Relaxed structures from a DFT study of the aqueous equilibrium [Ga(C2H7NO)(H2O)4]³⁺ + C2H7NO ⇌ [Ga(C2H7NO)(C2H8NO)(OH)(H2O)2]³⁺ + H2O; ligand, in any protonation state: ethanolamine

They can include metastable forms and fragments. Learned potentials proposed many of the starting structures.

A dissolved species (4 C, 1 Ga, 20 H, 2 N and 5 O atoms, charge +3, singlet), relaxed in B3LYP-D4 in a continuum of water:
32
pbc="F F F"
Ga 0.778 0.699 0.222
N 1.861 -0.855 0.972
C 1.542 -2.112 0.245
C 1.423 -1.801 -1.234
O 0.531 -0.664 -1.32
H 1.664 -0.966 1.971
H 2.863 -0.645 0.897
H 2.319 -2.87 0.415
H 0.587 -2.489 0.633
H 2.395 -1.527 -1.672
H 0.99 -2.648 -1.783
N -2.719 0.803 -1.033
C -3.106 0.097 0.221
C -2.011 -0.822 0.724
O -0.863 -0.106 1.226
H -3.449 1.465 -1.322
H -2.588 0.14 -1.808
H -4.008 -0.496 0.018
H -3.35 0.862 0.971
H -2.41 -1.441 1.539
H -1.637 -1.479 -0.07
O 1.098 1.802 1.912
O 2.533 1.434 -0.612
O -0.327 1.979 -0.559
H 0.501 -0.289 -2.216
H -1.084 0.37 2.045
H 1.985 1.795 2.313
H 0.841 2.736 1.823
H 2.494 2.363 -0.898
H 2.871 0.932 -1.375
H -1.805 1.341 -0.91
H 0.081 2.392 -1.335

A dissolved species (4 C, 1 Ga, 22 H, 2 N and 6 O atoms, charge +3, singlet), relaxed in B3LYP-D4 in a continuum of water:
35
pbc="F F F"
Ga -0.122 -0.872 0.874
N -2.06 0.27 -1.955
C -2.159 1.498 -1.109
C -2.172 1.179 0.382
O -0.917 0.812 0.898
H -2.891 -0.324 -1.845
H -1.989 0.509 -2.951
H -1.3 2.136 -1.36
H -3.084 2.019 -1.394
H -2.506 2.101 0.891
H -2.945 0.411 0.579
N 1.689 1.013 -1.737
C 2.771 1.206 -0.732
C 2.242 1.276 0.687
O 1.743 0.012 1.168
H 1.038 1.809 -1.745
H 1.115 0.14 -1.537
H 3.291 2.145 -0.967
H 3.481 0.375 -0.844
H 3.055 1.598 1.351
H 1.41 1.985 0.773
O 0.991 -2.591 1.265
O 0.106 -1.07 -1.004
O -0.305 -0.953 2.947
O -1.845 -2.014 0.872
H -1.879 -2.687 0.171
H 0.515 -1.09 3.453
H 0.586 -3.238 1.87
H -1.212 -0.312 -1.693
H 2.079 0.93 -2.683
H 0.291 -1.963 -1.326
H 1.266 -3.092 0.478
H -0.681 -0.114 3.267
H 2.463 -0.635 1.255
H -2.063 -2.471 1.702

A dissolved species (4 C, 1 Ga, 22 H, 2 N and 6 O atoms, charge +3, singlet), relaxed in B3LYP-D4 in a continuum of water:
35
pbc="F F F"
Ga 0.628 0.344 0.119
N 0.786 -3.027 -1.564
C 0.594 -2.198 -2.795
C -0.043 -0.855 -2.468
O 0.807 -0.046 -1.691
H 1.33 -2.518 -0.844
H -0.115 -3.28 -1.137
H 1.587 -2.061 -3.245
H -0.038 -2.775 -3.484
H -0.249 -0.361 -3.435
H -1.021 -1.024 -1.981
N -0.728 1.88 -0.149
C -1.403 2.648 0.937
C -2.474 1.867 1.674
O -1.899 0.774 2.416
H -0.197 2.546 -0.72
H -1.442 1.507 -0.786
H -1.894 3.526 0.489
H -0.635 3.011 1.632
H -3.221 1.472 0.965
H -2.979 2.555 2.368
O 1.946 -1.255 0.563
O 0.795 0.849 2.114
O -0.885 -0.942 0.615
O 2.237 1.596 -0.081
H 1.922 -1.638 1.458
H -1.43 -0.565 1.353
H 1.429 0.343 2.649
H 2.83 1.709 0.682
H -2.501 0.501 3.125
H 2.882 -1.061 0.379
H 2.802 1.401 -0.849
H -0.074 0.819 2.582
H 1.282 -3.902 -1.772
H -0.628 -1.841 0.88

A dissolved species (4 C, 1 Ga, 22 H, 2 N and 6 O atoms, charge +3, singlet), relaxed in B3LYP-D4 in a continuum of water:
35
pbc="F F F"
Ga -1.07 0.019 0.457
N 2.119 1.469 1.744
C 2.168 0.337 2.71
C 1.525 -0.919 2.158
O 0.096 -0.8 2.015
H 2.485 2.33 2.168
H 2.692 1.274 0.914
H 1.66 0.662 3.629
H 3.221 0.131 2.947
H 1.737 -1.755 2.838
H 1.912 -1.167 1.162
N -0.585 0.133 -3.49
C -0.237 -1.207 -2.934
C 0.856 -1.117 -1.885
O 0.555 -0.157 -0.855
H 0.24 0.643 -3.837
H -1.243 0.046 -4.275
H 0.106 -1.843 -3.76
H -1.16 -1.625 -2.515
H 1.815 -0.828 -2.335
H 0.967 -2.1 -1.41
O -0.425 1.726 0.89
O -1.751 -1.637 -0.011
O -2.544 0.261 1.926
O -2.248 0.822 -1.105
H -0.333 -0.732 2.884
H -1.049 0.71 -2.766
H 1.026 0.678 -1.001
H -0.481 2.346 0.148
H 1.119 1.654 1.408
H -1.404 -2.322 0.577
H -2.8 1.179 2.118
H -3.368 -0.231 1.767
H -2.567 1.73 -0.964
H -3.035 0.289 -1.314

A dissolved species with 12 outer waters (4 C, 1 Ga, 44 H, 2 N and 17 O atoms, charge +3, singlet), relaxed in B3LYP-D4 in a continuum of water:
68
pbc="F F F"
Ga 0.276 -0.26 -0.268
N 1.655 -1.472 0.654
C 1.428 -2.881 0.255
C 1.062 -2.92 -1.218
O 0.023 -1.945 -1.412
H 1.58 -1.386 1.677
H 2.605 -1.177 0.396
H 2.322 -3.493 0.44
H 0.602 -3.276 0.86
H 1.926 -2.661 -1.85
H 0.69 -3.915 -1.501
N -3.346 -0.948 -0.968
C -3.441 -1.447 0.43
C -2.129 -2.042 0.909
O -1.108 -1.053 1.078
H -4.202 -0.452 -1.237
H -3.208 -1.725 -1.655
H -4.226 -2.216 0.468
H -3.74 -0.608 1.072
H -2.299 -2.537 1.876
H -1.754 -2.788 0.198
O 0.599 1.265 0.955
O 1.71 0.384 -1.56
O -1.112 0.608 -1.24
H -0.17 -1.811 -2.388
H -1.18 -0.621 1.977
H 1.192 1.241 1.76
H -0.133 1.928 1.086
H 1.558 1.292 -1.933
H 2.646 0.338 -1.216
H -2.53 -0.283 -1.085
H -1.333 1.467 -0.853
O -0.827 1.073 -3.8
H -1.004 0.907 -2.821
H -1.648 1.439 -4.163
O 2.245 1.151 3.021
H 1.995 0.26 3.383
H 2.06 1.788 3.728
O -1.01 2.565 3.829
H -0.132 2.813 4.156
H -1.051 2.917 2.913
O 1.043 2.747 -2.69
H 0.388 2.302 -3.282
H 1.695 3.161 -3.276
O -0.198 4.498 -0.93
H -0.792 5.058 -1.452
H 0.223 3.887 -1.582
O -1.286 3.127 1.109
H -0.955 3.689 0.356
H -2.186 2.859 0.871
O -1.23 -0.112 3.532
H -2.002 -0.401 4.04
H -1.157 0.872 3.667
O -2.836 -2.942 -2.926
H -2.099 -2.52 -3.422
H -3.543 -3.068 -3.577
O 1.256 -1.26 3.647
H 0.323 -0.957 3.751
H 1.471 -1.765 4.445
O -0.604 -1.621 -3.939
H 0.023 -1.95 -4.602
H -0.669 -0.639 -4.068
O 4.076 -0.032 -0.46
H 4.87 -0.197 -0.989
H 4.354 0.547 0.298
O 4.657 1.441 1.726
H 4.77 2.389 1.559
H 3.817 1.368 2.24
